Relaxed structures: P-3m1 La2O2S(0001) on P-3m1 CaMg2N2(0001)

3 cells of La2O2S(0001) on 4 of CaMg2N2(0001), with [01-10] along [11-20]; the film is strained by +0.6% and +0.6% in the plane and −0.4% along its normal. The learned potential PET-MAD placed the film on the substrate, for up to three pairs of terminations. DFT then relaxed up to 6 Å on each side of the interface, with the rest of the substrate held and the rest of the film rigid, and the same atoms of each slab alone.

The interface (12 Ca, 18 La, 24 Mg, 24 N, 18 O and 9 S atoms), relaxed in r2SCAN+rVV10:
105
Lattice="7.0463 0 0 -3.5231 6.1023 0 0 0 50.4" pbc="T T F"
Mg 1.762 1.019 6.502
Mg 5.285 1.019 6.502
Mg 0 4.07 6.502
Mg 3.523 4.07 6.502
N 0.001 2.035 7.094
N 3.524 2.035 7.094
N -1.761 5.086 7.094
N 1.762 5.086 7.094
Ca 0.007 0.004 8.695
Ca 3.53 0.004 8.695
Ca -1.755 3.055 8.695
Ca 1.768 3.055 8.695
N 1.763 1.017 10.321
N 5.286 1.017 10.321
N 0.001 4.068 10.321
N 3.524 4.068 10.321
Mg 0.001 2.034 10.866
Mg 3.524 2.034 10.866
Mg -1.761 5.085 10.866
Mg 1.762 5.085 10.866
Mg 1.762 1.017 12.556
Mg 5.285 1.017 12.556
Mg 0 4.068 12.556
Mg 3.523 4.068 12.556
N 0 2.034 13.114
N 3.523 2.034 13.114
N -1.762 5.085 13.114
N 1.762 5.085 13.114
Ca 0 0 14.73
Ca 3.523 0 14.73
Ca -1.762 3.051 14.73
Ca 1.762 3.051 14.73
N 1.762 1.017 16.347
N 5.285 1.017 16.347
N 0 4.068 16.347
N 3.523 4.068 16.347
Mg 0 2.034 16.905
Mg 3.523 2.034 16.905
Mg -1.762 5.085 16.905
Mg 1.762 5.085 16.905
Mg 1.746 1.029 18.609
Mg 5.282 0.997 18.609
Mg 0 4.068 18.573
Mg 3.542 4.076 18.61
N -0.008 2.036 19.155
N 3.523 2.034 19.169
N -1.755 5.091 19.156
N 1.763 5.077 19.155
Ca -1.646 2.981 20.739
Ca 1.762 3.185 20.738
Ca -0.115 6.034 20.74
Ca -3.522 6.101 20.896
N 0.001 4.066 22.255
N 1.883 0.786 22.477
N 5.421 1.232 22.47
N 3.268 4.075 22.463
Mg 3.524 2.033 22.823
Mg 0.339 2.097 23.027
Mg -1.875 4.755 23.024
Mg 1.537 5.343 23.025
O 0.981 2.115 25.068
O -2.187 4.185 25.066
O 1.194 5.894 25.067
La 2.357 0.041 25.646
La 5.821 2.018 25.649
La 2.374 4.031 25.655
S 3.518 2.029 27.576
S -0.005 4.064 27.618
S 3.518 6.097 27.578
La 1.157 2.034 29.525
La -2.344 4.071 29.525
La 1.17 6.084 29.524
O 5.867 2.028 30.154
O 2.344 4.062 30.154
O -1.179 6.096 30.154
O 1.167 2.031 31.928
O 4.69 4.065 31.928
O 1.167 6.099 31.928
La 5.866 2.03 32.557
La 2.342 4.064 32.557
La -1.181 6.098 32.557
S 3.517 2.029 34.491
S -0.006 4.063 34.491
S 3.517 6.097 34.491
La 1.169 2.028 36.426
La 4.692 4.062 36.426
La 1.169 6.096 36.426
O 5.867 2.028 37.055
O 2.344 4.062 37.055
O -1.179 6.096 37.055
O 1.167 2.031 38.829
O 4.69 4.065 38.829
O 1.167 6.099 38.829
La 5.859 2.027 39.455
La 2.336 4.061 39.455
La -1.187 6.095 39.455
S 3.513 2.028 41.406
S -0.01 4.062 41.406
S 3.513 6.096 41.406
La 1.164 2.023 43.364
La 4.687 4.057 43.364
La 1.164 6.091 43.364
O 5.863 2.023 43.924
O 2.34 4.057 43.924
O -1.183 6.091 43.924

The strained slab of P-3m1 La2O2S(0001) alone (18 La, 18 O and 9 S atoms), relaxed in r2SCAN+rVV10:
45
Lattice="7.0463 0 0 -3.5231 6.1023 0 0 0 32" pbc="T T F"
O 1.166 2.023 6.596
O 4.689 4.057 6.596
O 1.166 6.091 6.596
La 5.864 2.024 7.156
La 2.341 4.058 7.156
La -1.183 6.092 7.156
S 3.515 2.023 9.093
S -0.008 4.058 9.093
S 3.515 6.092 9.093
La 1.166 2.023 11.027
La 4.69 4.058 11.027
La 1.166 6.092 11.027
O 5.865 2.023 11.659
O 2.342 4.057 11.659
O -1.181 6.091 11.659
O 1.165 2.026 13.434
O 4.688 4.06 13.434
O 1.165 6.094 13.434
La 5.864 2.025 14.063
La 2.341 4.059 14.063
La -1.183 6.093 14.063
S 3.515 2.024 15.996
S -0.008 4.058 15.996
S 3.515 6.092 15.996
La 1.167 2.023 17.931
La 4.69 4.057 17.931
La 1.167 6.091 17.931
O 5.865 2.023 18.56
O 2.342 4.057 18.56
O -1.181 6.091 18.56
O 1.165 2.026 20.334
O 4.688 4.06 20.334
O 1.165 6.094 20.334
La 5.857 2.022 20.96
La 2.334 4.056 20.96
La -1.189 6.09 20.96
S 3.511 2.023 22.911
S -0.012 4.057 22.911
S 3.511 6.091 22.911
La 1.162 2.018 24.87
La 4.685 4.052 24.87
La 1.162 6.086 24.87
O 5.861 2.018 25.43
O 2.338 4.052 25.43
O -1.185 6.086 25.43
